Relaxed structures: RbCuF3

One point defect at a time was put into RbCuF3: F vacancy (6-fold site); Rb interstitial. The perfect cell has 30 atoms. Its lattice was held, and the atoms relaxed.

RbCuF3 (P4/mbm), relaxed in r2SCAN:
{"group": "P4/mbm", "cell": {"a": 5.924, "c": 3.966}, "sites": [["Cu", "2c", 0, 0.5, 0.5], ["F", "2d", 0, 0.5, 0], ["F", "4h", 0.225, 0.275, 0.5], ["Rb", "2a", 0, 0, 0]]}

RbCuF3 (started in P4/mbm), relaxed in PBEsol (doubtful: it relaxed to a cell whose proportions differ from the given one's by over 8%):
{"group": "Cmmm", "cell": {"a": 8.323, "b": 8.324, "c": 3.975}, "sites": [["Cu", "2c", 0, 0.5, 0.5], ["Cu", "2d", 0, 0, 0.5], ["F", "2a", 0, 0, 0], ["F", "2b", 0, 0.5, 0], ["F", "4h", 0.2277, 0.5, 0.5], ["F", "4j", 0, 0.2277, 0.5], ["Rb", "4e", 0.25, 0.25, 0]]}

A neutral F vacancy (6-fold site) in RbCuF3 (P4/mbm), 30-atom cell, relaxed in r2SCAN:
{"group": "C2/m", "cell": {"a": 11.537, "b": 8.378, "c": 9.269, "beta": 111.24}, "sites": [["Cu", "2c", 0, 0, 0.5], ["Cu", "2d", 0, 0.5, 0.5], ["Cu", "4i", 0.1681, 0.5, 0.1631], ["Cu", "4i", 0.1699, 0, 0.1596], ["F", "2b", 0, 0.5, 0], ["F", "4h", 0, 0.2312, 0.5], ["F", "4i", 0.0843, 0, 0.3078], ["F", "4i", 0.0905, 0.5, 0.323], ["F", "4i", 0.1534, 0.5, 0.6566], ["F", "4i", 0.1673, 0, 0.6701], ["F", "4i", 0.2474, 0, 0.9949], ["F", "8j", 0.1632, 0.2278, 0.1525], ["Rb", "4f", 0.25, 0.25, 0.5], ["Rb", "8j", 0.0813, 0.2547, 0.827]]}

A neutral F vacancy (6-fold site) in RbCuF3 (P4/mbm), 30-atom cell, relaxed in PBEsol (doubtful: it relaxed to a cell whose proportions differ from the given one's by over 8%):
{"group": "C2/m", "cell": {"a": 11.51, "b": 8.324, "c": 9.223, "beta": 110.79}, "sites": [["Cu", "2c", 0, 0, 0.5], ["Cu", "2d", 0, 0.5, 0.5], ["Cu", "4i", 0.1673, 0.5, 0.1636], ["Cu", "4i", 0.1698, 0, 0.161], ["F", "2b", 0, 0.5, 0], ["F", "4h", 0, 0.2318, 0.5], ["F", "4i", 0.0833, 0, 0.3094], ["F", "4i", 0.0889, 0.5, 0.3244], ["F", "4i", 0.1539, 0.5, 0.6562], ["F", "4i", 0.1684, 0, 0.6702], ["F", "4i", 0.2469, 0, 0.996], ["F", "8j", 0.1627, 0.2299, 0.1534], ["Rb", "4f", 0.25, 0.25, 0.5], ["Rb", "8j", 0.0821, 0.2546, 0.8272]]}

A neutral Rb interstitial in RbCuF3 (P4/mbm), 30-atom cell, relaxed in r2SCAN:
31
Lattice="-0.0001 -5.9241 3.9655 5.9241 0.0001 -3.9655 5.9242 5.9242 3.9655" pbc="T T T"
F 7.624 1.271 -2.309
F 4.354 -1.392 -1.983
Cu 2.982 -0.02 -1.983
F 2.917 -0.165 -0.063
Rb 9.461 3.33 -0.076
F 5.866 -3.146 0.02
Rb 0.07 0.007 -0.006
Rb 7.149 1.738 0
Rb 5.556 -0.574 0.076
F 7.392 4.275 1.811
Cu 2.925 -0.098 1.929
F 4.671 1.64 1.904
F 10.498 1.645 1.896
F 1.62 -4.582 1.983
Cu 0.07 -3.032 1.983
Cu 5.726 -2.894 1.989
F 4.146 -1.491 1.994
Cu 8.985 0.038 2.036
Cu 5.856 3.16 1.977
F 7.246 -1.709 2.061
F 1.318 -1.612 2.069
F 4.611 -4.43 2.154
F 7.615 1.262 2.309
F 6.108 3.02 3.945
Rb 2.857 -2.956 3.98
F 5.458 -2.496 3.966
F 3.015 -0.053 3.966
F 9.051 0.045 4.028
Rb 5.918 0.105 3.951
Rb 8.879 2.892 3.971
F 4.453 -1.184 5.937

A neutral Rb interstitial in RbCuF3 (P4/mbm), 30-atom cell, relaxed in PBEsol (doubtful: it relaxed to a cell whose proportions differ from the given one's by over 8%):
31
Lattice="0.0003 -5.8856 3.9749 5.8856 -0.0003 -3.9749 5.8853 5.8853 3.9749" pbc="T T T"
F 7.556 1.281 -2.319
F 4.343 -1.4 -1.987
Cu 2.961 -0.018 -1.987
F 2.886 -0.167 -0.061
Rb 9.4 3.334 -0.078
F 5.816 -3.126 0.017
Rb 0.071 0.014 -0.011
Rb 7.133 1.695 0
Rb 5.494 -0.572 0.078
F 7.356 4.263 1.821
Cu 2.902 -0.095 1.937
F 4.618 1.62 1.927
F 10.411 1.626 1.89
F 1.59 -4.532 1.987
Cu 0.061 -3.004 1.987
Cu 5.707 -2.89 1.992
F 7.208 -1.676 2.048
F 4.128 -1.497 2.001
Cu 8.923 0.04 2.037
Cu 5.832 3.121 1.982
F 1.316 -1.583 2.085
F 4.565 -4.414 2.154
F 7.546 1.272 2.319
Rb 2.845 -2.936 3.988
F 5.446 -2.504 3.975
F 3.018 -0.075 3.975
Rb 5.879 0.098 3.962
F 8.995 0.056 4.036
Rb 8.814 2.871 3.986
F 6.068 3.012 3.958
F 4.44 -1.185 5.949
